Relaxed structures from a DFT study of Sc on Si's site at the single Shockley stacking fault (4,2) on (0001) in SiC (P63mc)

They can include metastable forms and reference structures, such as a clean host or a free molecule. Learned potentials proposed many of the starting structures, and made any amorphous part.

A guest at one site (C144ScSi143, charge -1), relaxed in r2SCAN:
288
Lattice="9.2357 -5.3322 0 0 10.6644 0 -1.5393 -0.8887 30.214" pbc="T T T"
Si 4.618 -2.667 0.003
Si 7.697 -2.667 0.002
Si 0.001 0 0.002
Si 3.079 0 0.002
Si 6.157 0 0.003
Si 1.54 2.665 0.002
Si 4.618 2.666 0.002
Si 7.697 2.666 0.003
Si 0 5.331 0.003
Si 3.079 5.331 0.003
Si 6.158 5.332 0.003
Si 1.54 7.998 0.002
C 4.618 -2.667 1.899
C 7.697 -2.667 1.898
C 0 -0.001 1.898
C 3.079 -0.001 1.898
C 6.157 0 1.899
C 1.54 2.666 1.898
C 4.618 2.666 1.898
C 7.697 2.666 1.899
C 0 5.331 1.899
C 3.079 5.331 1.899
C 6.158 5.332 1.899
C 1.54 7.998 1.898
Si 6.158 -3.555 2.521
Si 1.54 -0.889 2.52
Si 4.618 -0.889 2.521
Si 7.697 -0.889 2.521
Si 0 1.777 2.52
Si 3.079 1.777 2.52
Si 6.158 1.777 2.521
Si 1.54 4.443 2.521
Si 4.618 4.443 2.521
Si 7.697 4.443 2.521
Si 0.001 7.109 2.521
Si 3.079 7.109 2.521
C 6.158 -3.555 4.409
C 1.54 -0.889 4.409
C 4.618 -0.889 4.409
C 7.697 -0.889 4.409
C 0 1.777 4.409
C 3.079 1.777 4.409
C 6.158 1.777 4.409
C 1.54 4.443 4.409
C 4.618 4.443 4.409
C 7.697 4.443 4.409
C 0.001 7.109 4.409
C 3.079 7.109 4.409
Si 7.697 -4.444 5.035
Si 3.079 -1.778 5.035
Si 6.158 -1.778 5.035
Si 1.54 0.888 5.035
Si 4.618 0.888 5.035
Si 7.697 0.888 5.035
Si 0 3.554 5.035
Si 3.079 3.554 5.035
Si 6.158 3.554 5.035
Si 1.54 6.22 5.035
Si 4.618 6.22 5.035
Si 0.001 8.886 5.035
C 7.697 -4.444 6.921
C 3.079 -1.778 6.921
C 6.158 -1.778 6.921
C 1.54 0.888 6.921
C 4.618 0.888 6.921
C 7.697 0.888 6.921
C 0.001 3.554 6.921
C 3.079 3.554 6.921
C 6.158 3.554 6.921
C 1.54 6.22 6.921
C 4.618 6.22 6.921
C 0.001 8.887 6.921
Si 4.618 -2.667 7.554
Si 7.697 -2.667 7.554
Si 0.001 -0.001 7.555
Si 3.079 -0.001 7.554
Si 6.158 -0.001 7.554
Si 1.54 2.665 7.554
Si 4.619 2.666 7.554
Si 7.697 2.666 7.554
Si 0.001 5.331 7.554
Si 3.079 5.332 7.554
Si 6.158 5.332 7.554
Si 1.54 7.998 7.554
C 4.618 -2.666 9.444
C 7.697 -2.667 9.444
C 0.001 -0.001 9.445
C 3.079 -0.001 9.444
C 6.158 -0.001 9.444
C 1.54 2.665 9.444
C 4.619 2.666 9.444
C 7.697 2.666 9.444
C 0.001 5.331 9.444
C 3.079 5.332 9.444
C 6.158 5.332 9.444
C 1.54 7.998 9.444
Si 7.697 -4.444 10.074
Si 3.078 -1.778 10.074
Si 6.158 -1.778 10.072
Si 1.54 0.888 10.074
Si 4.618 0.888 10.072
Si 7.697 0.888 10.072
Si 0.001 3.553 10.074
Si 3.079 3.554 10.072
Si 6.159 3.555 10.074
Si 1.54 6.221 10.072
Si 4.619 6.22 10.072
Si 0.001 8.887 10.074
C 7.697 -4.444 11.957
C 3.078 -1.777 11.957
C 6.159 -1.778 11.953
C 1.539 0.888 11.957
C 4.618 0.887 11.953
C 7.697 0.889 11.953
C 0.001 3.553 11.957
C 3.078 3.554 11.953
C 6.159 3.555 11.957
C 1.54 6.221 11.953
C 4.619 6.22 11.953
C 0.001 8.887 11.957
Si 6.158 -3.555 12.587
Si 1.538 -0.888 12.593
Si 4.62 -0.89 12.586
Si 7.697 -0.888 12.586
Si 0.001 1.774 12.593
Si 3.079 1.777 12.587
Si 6.156 1.776 12.586
Si 1.54 4.444 12.586
Si 4.617 4.442 12.586
Si 7.699 4.444 12.593
Si 0.001 7.109 12.587
Si 3.081 7.108 12.586
C 6.158 -3.556 14.468
C 1.538 -0.888 14.476
C 4.622 -0.892 14.464
C 7.697 -0.885 14.464
C 0.001 1.775 14.476
C 3.079 1.776 14.468
C 6.154 1.775 14.464
C 1.539 4.447 14.464
C 4.615 4.44 14.464
C 7.699 4.444 14.476
C 0.001 7.109 14.468
C 3.083 7.107 14.464
Si 4.62 -2.668 15.103
Si 7.697 -2.661 15.098
Si 0.001 -0.001 15.13
Si 3.085 -0.004 15.098
Si 6.158 -0.001 15.101
Si 1.54 2.672 15.098
Si 4.616 2.664 15.103
Si 7.692 2.662 15.098
Si 0.001 5.334 15.103
Si 3.079 5.332 15.101
Si 6.152 5.329 15.098
Si 1.545 7.994 15.098
C 4.62 -2.668 16.986
C 7.695 -2.652 16.969
C 0 -0.001 17.03
C 3.093 -0.006 16.969
C 6.158 -0.001 16.98
C 1.542 2.681 16.969
C 4.616 2.664 16.986
C 7.685 2.656 16.969
C 0 5.334 16.986
C 3.079 5.332 16.98
C 6.143 5.326 16.969
C 1.552 7.988 16.969
Si 7.656 -4.421 17.617
Si 3.078 -1.777 17.618
Si 6.155 -1.773 17.626
Si 1.58 0.911 17.617
Si 4.624 0.888 17.626
Si 7.694 0.884 17.626
Si 0 3.553 17.618
Si 3.081 3.559 17.626
Si 6.159 3.555 17.618
Si 1.543 6.216 17.626
Si 4.613 6.22 17.626
Si 0 8.84 17.617
C 7.498 -4.329 19.435
C 1.739 1.003 19.435
C 0 8.657 19.435
C 3.072 -1.774 19.511
C 6.132 -1.748 19.518
C 4.656 0.895 19.518
C 7.684 0.852 19.518
C 0 3.546 19.511
C 3.104 3.584 19.518
C 6.164 3.558 19.511
C 1.553 6.184 19.518
C 4.58 6.227 19.518
Si 4.61 -2.662 20.136
Si 7.665 -2.65 20.128
Sc 0 -0.001 20.071
Si 3.109 0.019 20.128
Si 6.158 -0.001 20.145
Si 7.698 2.629 20.128
Si 1.572 2.682 20.128
Si 4.626 2.67 20.136
Si 0 5.322 20.136
Si 3.079 5.332 20.145
Si 6.127 5.351 20.128
Si 1.538 7.962 20.128
C 4.617 -2.666 22.032
C 7.696 -2.665 22.03
C 3.081 0 22.03
C 6.158 -0.001 22.037
C 1.541 2.667 22.03
C 4.62 2.666 22.032
C 7.696 2.664 22.03
C 0 5.33 22.032
C 3.079 5.332 22.037
C 6.156 5.332 22.03
C 1.54 7.996 22.031
C 0 -0.001 22.21
Si 6.159 -3.556 22.658
Si 1.536 -0.887 22.681
Si 4.617 -0.888 22.66
Si 7.696 -0.891 22.66
Si 0 1.772 22.681
Si 3.077 1.776 22.658
Si 6.16 1.778 22.66
Si 1.54 4.441 22.66
Si 4.62 4.444 22.66
Si 7.701 4.445 22.681
Si 0 7.111 22.658
Si 3.077 7.11 22.66
C 6.159 -3.556 24.562
C 1.557 -0.899 24.584
C 4.621 -0.89 24.561
C 7.697 -0.886 24.561
C 0 1.797 24.584
C 3.077 1.776 24.562
C 6.155 1.775 24.561
C 1.54 4.446 24.561
C 4.616 4.442 24.561
C 7.679 4.433 24.584
C 0 7.111 24.562
C 3.081 7.108 24.561
Si 4.62 -2.668 25.179
Si 7.697 -2.662 25.187
Si 0 -0.001 25.167
Si 3.083 -0.003 25.187
Si 6.158 -0.001 25.179
Si 1.54 2.67 25.187
Si 4.617 2.665 25.179
Si 7.693 2.663 25.187
Si 0 5.334 25.179
Si 3.079 5.332 25.179
Si 6.153 5.329 25.187
Si 1.544 7.995 25.187
C 4.618 -2.666 27.075
C 7.693 -2.665 27.08
C 0 -0.001 27.072
C 3.082 0.001 27.08
C 6.158 -0.001 27.075
C 1.543 2.667 27.08
C 4.619 2.666 27.075
C 7.697 2.662 27.08
C 0 5.331 27.075
C 3.079 5.332 27.075
C 6.154 5.334 27.08
C 1.54 7.994 27.08
Si 7.697 -4.444 27.695
Si 3.079 -1.778 27.697
Si 6.156 -1.777 27.698
Si 1.539 0.888 27.695
Si 4.62 0.889 27.698
Si 7.697 0.887 27.698
Si 0 3.554 27.697
Si 3.081 3.555 27.698
Si 6.158 3.554 27.697
Si 1.539 6.219 27.698
Si 4.617 6.221 27.698
Si 0 8.887 27.695
C 7.697 -4.444 29.589
C 3.079 -1.778 29.59
C 6.156 -1.777 29.59
C 1.54 0.888 29.589
C 4.619 0.889 29.59
C 7.697 0.887 29.59
C 0 3.554 29.59
C 3.08 3.555 29.59
C 6.158 3.554 29.59
C 1.54 6.219 29.59
C 4.617 6.221 29.59
C 0 8.886 29.589

A guest at one site (C144ScSi143, charge -1), relaxed in r2SCAN:
288
Lattice="9.2357 -5.3322 0 0 10.6644 0 -1.5393 -0.8887 30.214" pbc="T T T"
Si 7.691 -2.667 0.003
Si 9.234 0.005 0.003
Si 7.702 2.665 0.003
Si 6.16 5.337 0.003
Si 1.536 7.993 0.003
Si 4.621 7.993 0.003
C 3.079 -0.231 1.812
C 1.339 2.781 1.812
C 4.818 2.781 1.812
C 4.631 -2.703 1.895
C 7.658 -2.659 1.895
C 0.007 0.004 1.888
C 6.15 0.004 1.888
C 7.735 2.673 1.895
C 3.079 5.324 1.888
C -0.025 5.362 1.895
C 6.182 5.362 1.895
C 1.526 7.961 1.895
Sc 3.079 1.777 2.443
Si 6.157 -3.555 2.524
Si 1.541 -0.925 2.506
Si 4.617 -0.925 2.506
Si 7.688 -0.884 2.513
Si -0.03 1.796 2.506
Si 6.188 1.796 2.506
Si 7.705 4.448 2.513
Si 1.508 4.46 2.506
Si 4.65 4.46 2.506
Si 0 7.109 2.524
Si 3.079 7.1 2.513
C 6.157 -3.555 4.417
C 1.538 -0.89 4.409
C 4.619 -0.89 4.409
C 7.695 -0.888 4.409
C -0.001 1.777 4.409
C 6.159 1.777 4.409
C 1.539 4.445 4.409
C 4.619 4.445 4.409
C 7.698 4.444 4.409
C 0 7.109 4.417
C 3.079 7.108 4.409
C 3.079 1.777 4.582
Si 7.699 -4.443 5.034
Si 3.079 -1.776 5.029
Si 6.156 -1.776 5.034
Si 7.694 0.889 5.034
Si 0.002 3.554 5.029
Si 6.156 3.554 5.029
Si 1.54 6.219 5.034
Si 4.617 6.219 5.034
Si 0.002 8.888 5.034
Si 1.546 0.892 5.054
Si 4.612 0.892 5.054
Si 3.079 3.548 5.054
C 7.695 -4.446 6.93
C 3.079 -1.777 6.927
C 6.16 -1.778 6.93
C 7.698 0.886 6.93
C 0.001 3.554 6.927
C 6.156 3.554 6.927
C 1.54 6.223 6.93
C 4.617 6.223 6.93
C -0.003 8.887 6.93
C 1.523 0.879 6.953
C 4.634 0.879 6.953
C 3.079 3.574 6.953
Si 4.619 -2.664 7.553
Si 7.698 -2.668 7.553
Si -0.006 -0.004 7.566
Si 3.079 0.001 7.558
Si 6.163 -0.004 7.566
Si 1.541 2.665 7.558
Si 4.617 2.665 7.558
Si 7.695 2.664 7.553
Si 0.002 5.332 7.553
Si 3.079 5.339 7.566
Si 6.155 5.332 7.553
Si 1.538 8 7.553
C 4.619 -2.665 9.454
C 7.697 -2.668 9.454
C -0.005 -0.003 9.463
C 3.078 -0.001 9.458
C 6.162 -0.003 9.463
C 1.539 2.666 9.458
C 4.618 2.666 9.458
C 7.695 2.665 9.454
C 0.002 5.332 9.454
C 3.078 5.338 9.463
C 6.155 5.332 9.454
C 1.538 8 9.454
Si 7.694 -4.445 10.076
Si 3.078 -1.777 10.074
Si 6.159 -1.779 10.076
Si 1.538 0.888 10.074
Si 4.619 0.888 10.074
Si 7.698 0.888 10.076
Si 0 3.555 10.074
Si 3.078 3.557 10.074
Si 6.157 3.554 10.074
Si 1.539 6.223 10.076
Si 4.618 6.223 10.076
Si -0.002 8.886 10.076
C 7.695 -4.443 11.968
C 3.078 -1.778 11.967
C 6.157 -1.779 11.968
C 1.539 0.888 11.967
C 4.618 0.888 11.967
C 7.697 0.889 11.968
C -0.001 3.555 11.967
C 3.078 3.555 11.967
C 6.157 3.555 11.967
C 1.538 6.222 11.968
C 4.619 6.222 11.968
C 0 8.886 11.968
Si 6.157 -3.555 12.592
Si 1.539 -0.889 12.59
Si 4.618 -0.889 12.59
Si 7.696 -0.889 12.59
Si 0 1.777 12.59
Si 3.078 1.777 12.589
Si 6.157 1.777 12.59
Si 1.539 4.444 12.59
Si 4.618 4.444 12.59
Si 7.696 4.443 12.59
Si 0 7.11 12.592
Si 3.078 7.11 12.59
C 6.157 -3.555 14.482
C 1.539 -0.889 14.481
C 4.618 -0.889 14.481
C 7.696 -0.889 14.481
C 0 1.777 14.481
C 3.078 1.777 14.481
C 6.157 1.777 14.481
C 1.539 4.443 14.481
C 4.618 4.443 14.481
C 7.696 4.443 14.481
C 0 7.11 14.482
C 3.078 7.11 14.481
Si 4.618 -2.666 15.105
Si 7.696 -2.666 15.105
Si 0 0 15.105
Si 3.078 0 15.104
Si 6.157 0 15.105
Si 1.539 2.666 15.104
Si 4.618 2.666 15.104
Si 7.696 2.666 15.105
Si 0 5.332 15.105
Si 3.078 5.332 15.105
Si 6.157 5.332 15.105
Si 1.539 7.998 15.105
C 4.618 -2.666 16.993
C 7.696 -2.666 16.993
C 0 0 16.993
C 3.078 0 16.993
C 6.157 0 16.993
C 1.539 2.666 16.993
C 4.618 2.666 16.993
C 7.696 2.666 16.993
C 0 5.332 16.993
C 3.078 5.332 16.993
C 6.157 5.332 16.993
C 1.539 7.998 16.993
Si 7.696 -4.444 17.624
Si 3.078 -1.777 17.624
Si 6.157 -1.778 17.624
Si 1.539 0.889 17.624
Si 4.617 0.888 17.624
Si 7.696 0.889 17.624
Si 0 3.555 17.624
Si 3.078 3.555 17.624
Si 6.157 3.555 17.624
Si 1.539 6.221 17.624
Si 4.618 6.221 17.624
Si 0 8.887 17.624
C 7.696 -4.444 19.516
C 3.078 -1.777 19.516
C 6.157 -1.778 19.516
C 1.539 0.888 19.516
C 4.617 0.888 19.516
C 7.696 0.888 19.516
C 0 3.555 19.516
C 3.078 3.555 19.516
C 6.157 3.554 19.516
C 1.539 6.221 19.516
C 4.618 6.221 19.516
C 0 8.887 19.516
Si 4.618 -2.666 20.142
Si 7.697 -2.667 20.142
Si 0 0 20.142
Si 3.078 0 20.142
Si 6.157 0 20.142
Si 1.539 2.666 20.142
Si 4.617 2.666 20.142
Si 7.696 2.666 20.142
Si 0 5.332 20.142
Si 3.078 5.332 20.142
Si 6.157 5.332 20.142
Si 1.539 7.998 20.142
C 4.618 -2.666 22.025
C 7.697 -2.667 22.025
C 0 0 22.026
C 3.078 0 22.026
C 6.157 -0.001 22.025
C 1.539 2.665 22.026
C 4.617 2.665 22.025
C 7.696 2.666 22.025
C 0 5.332 22.025
C 3.078 5.332 22.025
C 6.157 5.332 22.025
C 1.539 7.999 22.025
Si 6.157 -3.555 22.66
Si 1.539 -0.889 22.662
Si 4.617 -0.889 22.662
Si 7.697 -0.889 22.66
Si 0 1.777 22.662
Si 3.078 1.777 22.662
Si 6.157 1.777 22.66
Si 1.539 4.442 22.662
Si 4.617 4.443 22.66
Si 7.697 4.444 22.662
Si 0 7.11 22.66
Si 3.078 7.11 22.66
C 6.158 -3.556 24.547
C 7.697 -0.889 24.547
C 6.156 1.776 24.547
C 4.617 4.443 24.547
C 0 7.11 24.547
C 3.079 7.11 24.547
C 1.539 -0.889 24.551
C 4.617 -0.888 24.55
C 0 1.777 24.551
C 3.078 1.777 24.551
C 1.539 4.442 24.55
C 7.697 4.444 24.55
Si 4.619 -2.667 25.177
Si 7.696 -2.666 25.179
Si 0.002 0.001 25.185
Si 3.077 0.001 25.185
Si 6.158 -0.002 25.177
Si 1.539 2.664 25.185
Si 4.618 2.666 25.179
Si 7.695 2.665 25.177
Si 0 5.334 25.177
Si 3.078 5.334 25.177
Si 6.156 5.331 25.177
Si 1.539 7.998 25.179
C 4.622 -2.668 27.056
C 7.697 -2.667 27.059
C 0.002 0.001 27.068
C 3.077 0.001 27.068
C 6.16 -0.003 27.056
C 1.539 2.664 27.068
C 4.617 2.665 27.059
C 7.693 2.664 27.056
C 0.001 5.336 27.056
C 3.078 5.336 27.056
C 6.154 5.329 27.056
C 1.539 7.998 27.059
Si 7.691 -4.447 27.69
Si 3.084 -1.781 27.69
Si 6.159 -1.779 27.695
Si 1.539 0.888 27.722
Si 4.623 0.885 27.69
Si 7.696 0.888 27.692
Si 0 3.561 27.69
Si 3.079 3.561 27.69
Si 6.155 3.553 27.695
Si 1.539 6.223 27.695
Si 4.618 6.22 27.692
Si -0.005 8.883 27.69
C 7.682 -4.45 29.56
C 3.091 -1.787 29.56
C 6.159 -1.779 29.578
C 1.539 0.888 29.622
C 4.632 0.883 29.56
C 7.697 0.888 29.572
C -0.002 3.57 29.56
C 3.081 3.57 29.56
C 6.155 3.553 29.578
C 1.539 6.223 29.578
C 4.618 6.221 29.572
C -0.012 8.877 29.56
Si -1.538 -0.888 30.209
Si 1.539 -0.936 30.209
Si 4.617 -0.888 30.209
Si -0.041 1.801 30.209
Si 3.12 1.801 30.209
Si 1.539 4.442 30.209

A guest at one site (C144ScSi143, charge -1), relaxed in r2SCAN:
288
Lattice="9.2357 -5.3322 0 0 10.6644 0 -1.5393 -0.8887 30.214" pbc="T T T"
Sc 0 0 0.004
Si 6.158 0 -0.003
Si 3.079 5.333 -0.003
C 4.62 -2.667 1.896
C 7.701 -2.663 1.896
C 3.079 -0.004 1.896
C 6.157 0 1.899
C 1.536 2.669 1.896
C 4.616 2.666 1.896
C 7.693 2.669 1.896
C 0 5.335 1.896
C 3.079 5.333 1.899
C 6.157 5.328 1.896
C 1.544 8.001 1.896
C 0 0 2.112
Si 6.162 -3.557 2.51
Si 4.617 -0.889 2.518
Si 7.698 -0.888 2.518
Si 3.075 1.775 2.51
Si 6.157 1.779 2.518
Si 1.538 4.444 2.518
Si 4.619 4.443 2.518
Si 0 7.115 2.51
Si 3.08 7.111 2.518
Si 1.539 -0.888 2.555
Si 0 1.777 2.555
Si 7.697 4.444 2.555
C 6.16 -3.556 4.411
C 1.559 -0.899 4.449
C 4.621 -0.891 4.415
C 7.698 -0.884 4.415
C 0 1.8 4.449
C 3.076 1.776 4.411
C 6.154 1.777 4.415
C 1.538 4.448 4.415
C 4.616 4.441 4.415
C 7.678 4.433 4.449
C 0 7.113 4.411
C 3.083 7.109 4.415
Si 7.698 -4.443 5.044
Si 6.161 -1.778 5.033
Si 1.539 0.889 5.044
Si 4.616 0.887 5.033
Si 7.696 0.892 5.033
Si 3.076 3.554 5.033
Si 1.54 6.225 5.033
Si 4.621 6.219 5.033
Si 0 8.888 5.044
Si 3.088 -1.782 5.05
Si 0 3.565 5.05
Si 6.149 3.55 5.05
C 7.695 -4.442 6.937
C 3.086 -1.781 6.941
C 6.159 -1.778 6.929
C 1.541 0.89 6.937
C 4.617 0.888 6.929
C 7.696 0.891 6.929
C 0 3.564 6.941
C 3.077 3.555 6.929
C 6.15 3.551 6.941
C 1.54 6.223 6.929
C 4.62 6.22 6.929
C 0 8.886 6.937
Si 4.622 -2.668 7.56
Si 7.698 -2.664 7.559
Si 0 0.001 7.559
Si 3.08 -0.001 7.559
Si 6.157 0 7.554
Si 1.539 2.668 7.559
Si 4.614 2.664 7.56
Si 7.695 2.667 7.559
Si 0 5.338 7.56
Si 3.079 5.333 7.554
Si 6.157 5.331 7.559
Si 1.542 7.999 7.559
C 4.621 -2.667 9.457
C 7.697 -2.665 9.456
C 0 0.001 9.456
C 3.079 0 9.456
C 6.157 0.001 9.453
C 1.539 2.667 9.456
C 4.616 2.665 9.457
C 7.696 2.666 9.456
C 0 5.336 9.457
C 3.079 5.333 9.453
C 6.157 5.332 9.456
C 1.54 7.999 9.456
Si 7.697 -4.443 10.075
Si 3.08 -1.778 10.075
Si 6.158 -1.777 10.076
Si 1.54 0.889 10.075
Si 4.618 0.888 10.076
Si 7.696 0.89 10.076
Si 0 3.557 10.075
Si 3.078 3.556 10.076
Si 6.156 3.555 10.075
Si 1.54 6.222 10.076
Si 4.618 6.221 10.076
Si 0 8.887 10.075
C 7.697 -4.443 11.965
C 3.079 -1.777 11.966
C 6.158 -1.777 11.966
C 1.54 0.889 11.965
C 4.618 0.889 11.966
C 7.696 0.889 11.966
C 0 3.556 11.966
C 3.079 3.556 11.966
C 6.157 3.555 11.966
C 1.54 6.221 11.966
C 4.618 6.221 11.966
C 0 8.887 11.965
Si 6.157 -3.554 12.59
Si 1.54 -0.888 12.59
Si 4.618 -0.888 12.59
Si 7.697 -0.888 12.59
Si 0 1.778 12.59
Si 3.079 1.778 12.59
Si 6.157 1.778 12.59
Si 1.54 4.444 12.59
Si 4.618 4.444 12.59
Si 7.697 4.444 12.59
Si 0 7.11 12.59
Si 3.079 7.11 12.59
C 6.157 -3.554 14.478
C 1.54 -0.888 14.478
C 4.618 -0.888 14.478
C 7.697 -0.888 14.478
C 0 1.778 14.478
C 3.079 1.778 14.478
C 6.158 1.778 14.478
C 1.54 4.444 14.478
C 4.618 4.444 14.478
C 7.697 4.444 14.478
C 0 7.11 14.478
C 3.079 7.11 14.478
Si 4.618 -2.666 15.104
Si 7.697 -2.666 15.104
Si 0 0 15.104
Si 3.079 0 15.104
Si 6.158 0.001 15.104
Si 1.54 2.667 15.104
Si 4.618 2.667 15.104
Si 7.697 2.667 15.104
Si 0 5.333 15.104
Si 3.079 5.333 15.104
Si 6.158 5.333 15.104
Si 1.54 7.999 15.104
C 4.618 -2.666 16.989
C 7.697 -2.666 16.989
C 0 0 16.989
C 3.079 0 16.989
C 6.158 0.001 16.989
C 1.54 2.666 16.989
C 4.618 2.667 16.989
C 7.697 2.667 16.99
C 0 5.333 16.989
C 3.079 5.333 16.989
C 6.158 5.333 16.99
C 1.54 7.999 16.989
Si 7.697 -4.443 17.622
Si 3.079 -1.777 17.622
Si 6.158 -1.777 17.622
Si 1.54 0.889 17.622
Si 4.618 0.889 17.622
Si 7.697 0.889 17.622
Si 0 3.555 17.622
Si 3.079 3.555 17.622
Si 6.157 3.555 17.622
Si 1.54 6.221 17.622
Si 4.618 6.221 17.622
Si 0 8.887 17.622
C 7.697 -4.443 19.512
C 3.079 -1.777 19.511
C 6.158 -1.777 19.511
C 1.54 0.889 19.512
C 4.618 0.889 19.511
C 7.697 0.889 19.512
C 0 3.556 19.511
C 3.079 3.555 19.511
C 6.157 3.555 19.512
C 1.54 6.221 19.511
C 4.618 6.221 19.512
C 0.001 8.887 19.512
Si 4.619 -2.665 20.139
Si 7.697 -2.665 20.14
Si 0 0 20.14
Si 3.079 0 20.139
Si 6.157 0.001 20.139
Si 1.539 2.667 20.139
Si 4.618 2.666 20.14
Si 7.697 2.667 20.14
Si 0.001 5.333 20.139
Si 3.079 5.332 20.139
Si 6.158 5.333 20.14
Si 1.54 7.999 20.14
C 4.62 -2.665 22.02
C 7.697 -2.664 22.021
C 0 0 22.021
C 3.079 -0.001 22.02
C 6.156 0.001 22.02
C 1.538 2.667 22.02
C 4.617 2.666 22.021
C 7.697 2.667 22.021
C 0.002 5.333 22.02
C 3.079 5.331 22.02
C 6.158 5.332 22.021
C 1.541 7.998 22.021
Si 6.158 -3.554 22.658
Si 1.54 -0.888 22.658
Si 4.618 -0.888 22.659
Si 7.697 -0.884 22.655
Si 0 1.778 22.658
Si 3.075 1.776 22.655
Si 6.158 1.778 22.658
Si 1.54 4.444 22.659
Si 4.618 4.444 22.658
Si 7.697 4.444 22.661
Si 0.001 7.11 22.658
Si 3.083 7.108 22.655
C 6.159 -3.554 24.543
C 1.539 -0.89 24.543
C 4.618 -0.888 24.548
C 7.697 -0.879 24.538
C -0.001 1.778 24.543
C 3.071 1.773 24.538
C 6.156 1.779 24.543
C 1.54 4.444 24.548
C 4.619 4.442 24.543
C 7.697 4.444 24.547
C 0.002 7.111 24.543
C 3.087 7.105 24.538
Si 4.622 -2.668 25.179
Si 7.697 -2.654 25.166
Si 0 0 25.181
Si 3.076 -0.002 25.179
Si 6.157 0.005 25.179
Si 1.536 2.665 25.179
Si 4.608 2.661 25.166
Si 7.697 2.667 25.181
Si 0.001 5.337 25.179
Si 3.082 5.33 25.179
Si 6.158 5.332 25.181
Si 1.55 7.993 25.166
C 7.697 -2.641 27.03
C 4.597 2.654 27.03
C 1.561 7.986 27.03
C 4.625 -2.668 27.061
C -0.001 -0.001 27.061
C 3.074 -0.005 27.061
C 6.156 0.008 27.061
C 1.533 2.665 27.061
C 7.697 2.669 27.061
C 0.002 5.34 27.061
C 3.084 5.327 27.061
C 6.159 5.332 27.061
Si 7.697 -4.41 27.684
Si 3.085 -1.784 27.693
Si 6.161 -1.768 27.693
Si 1.533 0.885 27.698
Si 4.609 0.887 27.693
Si 7.697 0.897 27.698
Si 3.073 3.548 27.693
Si 6.129 3.539 27.684
Si -0.003 3.564 27.693
Si 1.549 6.22 27.693
Si 4.625 6.217 27.698
Si 0.029 8.871 27.684
C 7.697 -4.242 29.508
C 5.983 3.455 29.508
C 0.175 8.787 29.508
C 3.113 -1.786 29.581
C 6.149 -1.743 29.581
C 1.531 0.884 29.584
C 4.593 0.864 29.581
C 7.697 0.899 29.583
C 3.045 3.546 29.581
C 0.009 3.59 29.581
C 1.565 6.196 29.581
C 4.627 6.217 29.583
Si 3.089 -3.56 30.209
Si 6.166 -3.521 30.199
Si 1.565 -0.912 30.199
Si -0.008 1.811 30.199
Si 3.069 1.772 30.209
Si 6.124 1.768 30.199
Si 4.593 4.42 30.199
Si -1.539 4.456 30.209
Si 0.034 7.101 30.199
